Relaxed crystal structures

MoS2Br12 (C2/m), relaxed in r2SCAN+U+rVV10:
{"group": "C2/m", "cell": {"a": 12.181, "b": 10.96, "c": 8.119, "beta": 93.78}, "sites": [["Mo", "2a", 0, 0, 0], ["S", "4i", 0.273, 0, 0.3091], ["Br", "4i", 0.2022, 0, 0.9199], ["Br", "4i", 0.2411, 0, 0.5794], ["Br", "8j", 0.0551, 0.1621, 0.2132], ["Br", "8j", 0.1137, 0.3428, 0.7202]]}

Cs3Mo2Br9 (R3m), relaxed in r2SCAN+U+rVV10:
{"group": "R3m", "cell": {"a": 7.556, "c": 28.422}, "sites": [["Mo", "3a", 0, 0, 0.055], ["Mo", "3a", 0, 0, 0.9374], ["Cs", "3a", 0, 0, 0.2126], ["Cs", "3a", 0, 0, 0.4486], ["Cs", "3a", 0, 0, 0.664], ["Br", "9b", 0.1619, 0.8381, -0.0037], ["Br", "9b", 0.8369, 0.1631, 0.1048], ["Br", "9b", 0.8346, 0.1654, 0.8893]]}

Cs3Mo2HBr8 (Cm), relaxed in r2SCAN+U+rVV10:
{"group": "Cm", "cell": {"a": 13.013, "b": 7.613, "c": 10.202, "beta": 114.44}, "sites": [["Mo", "2a", 0.052, 0, 0.156], ["Mo", "2a", 0.9494, 0, 0.838], ["H", "2a", 0.0928, 0, -0.0033], ["Br", "4b", 0.9059, 0.2475, -0.0028], ["Br", "2a", 0.9615, 0, 0.3393], ["Br", "2a", 0.74, 0, 0.6552], ["Br", "4b", 0.1961, 0.2362, 0.2978], ["Br", "4b", 1.0047, 0.2396, 0.7022], ["Cs", "2a", 0.2367, 0, 0.6399], ["Cs", "2a", 0.4674, 0, 0.3599], ["Cs", "2a", 0.6697, 0, 0.0012]]}

MoBr2F (Cmcm), relaxed in r2SCAN+U+rVV10:
{"group": "Cmcm", "cell": {"a": 12.286, "b": 5.429, "c": 6.161}, "sites": [["Mo", "4a", 0, 0, 0], ["F", "4c", 0, 0.2561, 0.25], ["Br", "8g", 0.1445, 0.7854, 0.25]]}

Rb3Mo2NBr6 (I4/mmm), relaxed in r2SCAN+U+rVV10:
{"group": "I4/mmm", "cell": {"a": 5.589, "c": 24.57}, "sites": [["N", "2a", 0, 0, 0], ["Mo", "4e", 0, 0, 0.0757], ["Br", "8g", 0, 0.5, 0.0846], ["Br", "4e", 0, 0, 0.1886], ["Rb", "2b", 0, 0, 0.5], ["Rb", "4e", 0, 0, 0.3245]]}

Rb2Mo2OBr6 (I4/mmm), relaxed in r2SCAN+U+rVV10:
{"group": "I4/mmm", "cell": {"a": 5.28, "c": 24.836}, "sites": [["O", "2a", 0, 0, 0], ["Mo", "4e", 0, 0, 0.0759], ["Br", "8g", 0, 0.5, 0.0842], ["Br", "4e", 0, 0, 0.1876], ["Rb", "4e", 0, 0, 0.3236]]}

MoS2Br3 (P-1), relaxed in r2SCAN+U+rVV10:
{"group": "P-1", "cell": {"a": 6.354, "b": 7.728, "c": 7.193, "alpha": 119.35, "beta": 91.11, "gamma": 92.12}, "sites": [["Mo", "2i", 0.193, 0.0911, -0.0049], ["Br", "2i", 0.4473, 0.7879, 0.7668], ["Br", "2i", 0.1453, 0.4752, 0.243], ["Br", "2i", 0.3597, 0.2182, 0.7621], ["S", "2i", 0.138, 0.8577, 0.1309], ["S", "2i", 0.0337, 0.1286, 0.3151]]}

Rb3Mo2HBr8 (Cm), relaxed in r2SCAN+U+rVV10:
{"group": "Cm", "cell": {"a": 12.592, "b": 7.482, "c": 10.096, "beta": 114.9}, "sites": [["Mo", "2a", 0.052, 0, 0.157], ["Mo", "2a", 0.9483, 0, 0.838], ["H", "2a", 0.0954, 0, 0.9994], ["Br", "4b", 0.8961, 0.2486, 0.9961], ["Br", "2a", 0.9682, 0, 0.3507], ["Br", "2a", 0.7361, 0, 0.6402], ["Br", "4b", 0.2032, 0.2395, 0.2958], ["Br", "4b", 0.0136, 0.2446, 0.711], ["Rb", "2a", 0.2405, 0, 0.635], ["Rb", "2a", 0.4689, 0, 0.3569], ["Rb", "2a", 0.6661, 0, 1.0063]]}

WMoBr6 (P-62m), relaxed in r2SCAN+U+rVV10:
{"group": "P-62m", "cell": {"a": 6.56, "c": 12.774}, "sites": [["Mo", "2e", 0, 0, 0.1259], ["W", "2e", 0, 0, 0.3761], ["Br", "3f", 0.3155, 0, 0], ["Br", "3g", 0.3172, 0, 0.5], ["Br", "6i", 0.6839, 0, 0.2512]]}
